Relaxed structures from a DFT study of the aqueous cleavage of the Si-N bond of Si(CH3)(NH2)2-NHSiH3 (a cluster model of SiCN) by acid hydrolysis with H3O⁺; 3 further explicit waters

They can include metastable forms and fragments. Learned potentials proposed many of the starting structures.

The reactants' complex (1 C, 20 H, 3 N, 4 O and 2 Si atoms, charge +1, singlet), relaxed in B3LYP-D4 in a continuum of water:
30
pbc="F F F"
C -0.091 0.008 -3.283
Si -0.303 0.263 -1.47
N -1.721 1.071 -0.909
N 0.997 1.504 -1.025
N -0.056 -1.145 -0.558
Si 0.74 -2.641 -0.935
O -0.871 -1.129 2.366
O 1.208 1.782 1.738
O -1.559 1.471 1.884
O 1.838 -0.807 2.554
H -0.198 0.968 -3.813
H 0.904 -0.406 -3.518
H -0.855 -0.687 -3.666
H -2.584 0.525 -0.966
H -1.254 -0.219 2.342
H 1.1 1.624 0.022
H 1.923 1.23 -1.379
H 0.245 1.784 1.935
H 0.569 -2.942 -2.376
H 0.13 -3.714 -0.114
H 2.198 -2.606 -0.645
H -0.363 -1.097 0.423
H 0.809 2.437 -1.415
H 1.52 0.905 2.062
H -1.495 -1.676 2.865
H 0.879 -1.035 2.604
H -2.279 2.025 2.22
H -1.692 1.398 0.9
H -1.906 1.995 -1.307
H 2.166 -0.886 3.462

The products' complex (1 C, 20 H, 3 N, 4 O and 2 Si atoms, charge +1, singlet), relaxed in B3LYP-D4 in a continuum of water:
30
pbc="F F F"
C 2.328 1.703 -1.54
Si 0.825 0.851 -0.831
N 0.04 0.649 -2.668
N 1.44 1.011 1.041
N -2.364 -0.275 0.996
Si -2.571 -1.672 -0.028
O 0.746 -0.796 -0.744
O -0.493 1.77 -0.352
O 1.357 -2.2 1.513
O -0.368 -0.616 2.882
H 2.025 2.64 -2.036
H 2.796 1.066 -2.308
H 3.094 1.949 -0.79
H -0.872 0.18 -2.651
H 0.647 0.069 -3.256
H 0.795 0.604 1.734
H 1.565 1.995 1.299
H 0.715 -1.757 2.123
H -2.532 -1.327 -1.474
H -3.889 -2.271 0.3
H -1.515 -2.679 0.232
H 1 -1.287 0.077
H -1.117 2.071 -1.027
H -1.177 -0.541 2.296
H -1.845 0.51 0.586
H 2.348 0.558 1.189
H 1.028 -3.106 1.411
H -0.694 -0.723 3.787
H -0.088 1.535 -3.168
H -3.225 0.089 1.407

An intermediate (1 C, 20 H, 3 N, 4 O and 2 Si atoms, charge +1, singlet), relaxed in B3LYP-D4 in a continuum of water:
30
pbc="F F F"
C -0.03 -2.543 -1.18
Si 0.23 -0.726 -0.817
N 1.525 -0.503 -2.324
N -1.138 -0.834 0.666
N 1.467 -0.226 0.325
Si 1.729 -0.725 1.976
O -2.963 1.54 -0.577
O 0.87 2.609 0.788
O -1.595 1.939 1.742
O -0.676 0.423 -1.596
H -1.073 -2.714 -1.497
H 0.631 -2.938 -1.964
H 0.134 -3.138 -0.266
H 2.339 -1.122 -2.259
H 1.881 0.455 -2.407
H -1.27 0.041 1.198
H -2.052 -1.048 0.254
H 2.366 -0.03 -0.12
H 3.139 -0.427 2.315
H 0.83 0.01 2.9
H 1.466 -2.175 2.167
H -3.165 2.361 -1.049
H -0.975 -1.585 1.345
H 0.817 3.083 -0.056
H -0.713 2.297 1.469
H -1.513 0.784 -1.215
H -1.837 2.398 2.56
H -2.595 1.822 0.295
H 1.068 -0.715 -3.217
H 1.103 1.683 0.544

An intermediate (1 C, 20 H, 3 N, 4 O and 2 Si atoms, charge +1, singlet), relaxed in B3LYP-D4 in a continuum of water:
30
pbc="F F F"
C 1.968 -0.665 1.179
Si 0.86 -0.067 -0.205
N 0.151 -1.196 -1.34
N 2.373 0.203 -1.483
N 0.468 1.62 -0.294
Si -0.426 2.595 0.821
O -0.694 -0.283 0.931
O -1.897 0.161 -2.689
O -0.72 -2.211 2.747
O -3.043 -0.174 -0.239
H 1.841 -1.75 1.33
H 1.703 -0.166 2.124
H 3.034 -0.475 0.984
H 0.756 -1.637 -2.03
H -0.467 -1.906 -0.949
H 3.044 0.895 -1.132
H 2.074 0.529 -2.409
H 0.95 2.168 -1.005
H -0.024 2.366 2.233
H -0.132 4.012 0.477
H -1.898 2.411 0.742
H -0.697 -1.005 1.626
H -1.109 -0.325 -2.313
H -1.611 -0.255 0.507
H -2.242 -0.413 -3.389
H 2.907 -0.659 -1.638
H 0.189 -2.484 2.95
H -1.085 -1.917 3.598
H -2.771 -0.005 -1.178
H -3.501 0.633 0.044

An intermediate (1 C, 20 H, 3 N, 4 O and 2 Si atoms, charge +1, singlet), relaxed in B3LYP-D4 in a continuum of water:
30
pbc="F F F"
C 2.632 -1.143 0.782
Si 1.245 -0.327 -0.191
N 0.533 -1.145 -1.58
N 2.704 0.373 -1.521
N 0.842 1.342 0.103
Si -0.22 1.95 1.318
O -0.117 -0.861 0.872
O -4.15 0.205 1.601
O -1.886 0.038 -2.18
O -2.448 -1.083 0.084
H 3.386 -0.395 1.078
H 3.145 -1.895 0.16
H 2.283 -1.647 1.697
H 1.104 -1.296 -2.41
H 0.057 -2.02 -1.357
H 3.373 0.992 -1.055
H 2.315 0.901 -2.308
H 1.337 2.066 -0.413
H 0.094 1.465 2.688
H -0.052 3.431 1.32
H -1.66 1.68 1.072
H 0.116 -1.418 1.628
H -4.465 -0.325 2.351
H -1.451 -1.007 0.485
H -3.714 0.974 2.003
H 3.253 -0.392 -1.925
H -0.94 -0.29 -2.065
H -1.835 1.004 -2.106
H -2.387 -0.599 -0.811
H -3.092 -0.58 0.68

An intermediate (1 C, 20 H, 3 N, 4 O and 2 Si atoms, charge +1, singlet), relaxed in B3LYP-D4 in a continuum of water:
30
pbc="F F F"
C -0.781 2.168 1.767
Si -0.39 0.83 0.519
N -0.536 -0.638 1.852
N -1.646 0.072 -0.426
N -0.157 2.238 -0.955
Si 0.824 1.747 -2.385
O 0.248 -3.214 0.49
O 2.467 -1.77 1.111
O -0.669 -2.169 -1.837
O 1.201 0.473 0.213
H -1.157 1.773 2.723
H -1.538 2.861 1.365
H 0.126 2.758 1.978
H -0.368 -1.58 1.464
H 0.14 -0.515 2.613
H -2.329 -0.499 0.073
H -2.146 0.631 -1.116
H -1.074 2.603 -1.236
H 2.246 1.971 -2.067
H 0.532 0.341 -2.715
H 0.416 2.616 -3.515
H 0.1 -4.169 0.559
H -0.979 -1.323 -1.412
H 1.643 -0.334 0.575
H 3.228 -1.971 0.546
H 0.304 3.037 -0.503
H 0.045 -1.9 -2.435
H 1.775 -2.432 0.866
H -1.459 -0.66 2.297
H -0.065 -2.946 -0.413

An intermediate (1 C, 20 H, 3 N, 4 O and 2 Si atoms, charge +1, singlet), relaxed in B3LYP-D4 in a continuum of water:
30
pbc="F F F"
C -0.294 -2.196 1.382
Si -0.035 -0.556 0.545
N -1.129 0.814 1.17
N -1.393 -0.911 -0.801
N 1.347 0.06 1.89
Si 3.006 -0.612 1.606
O -1.008 2.843 -0.665
O 0.657 0.035 -3.179
O -1.522 1.2 -2.548
O 1.102 -0.182 -0.573
H -1.333 -2.242 1.75
H 0.376 -2.395 2.229
H -0.176 -3.008 0.647
H -0.899 1.16 2.108
H -2.119 0.542 1.209
H -2.304 -1.164 -0.403
H -1.114 -1.713 -1.376
H 1.416 1.087 1.86
H 3.68 -0.665 2.922
H 2.86 -1.972 1.053
H 3.713 0.303 0.694
H -1.71 3.503 -0.57
H -1.556 -0.106 -1.481
H 1.293 0.664 -3.55
H -0.222 0.557 -3.059
H 1.029 -0.155 2.843
H -2.24 1.347 -3.18
H 0.934 -0.157 -1.561
H -1.089 1.657 0.515
H -1.272 2.261 -1.476
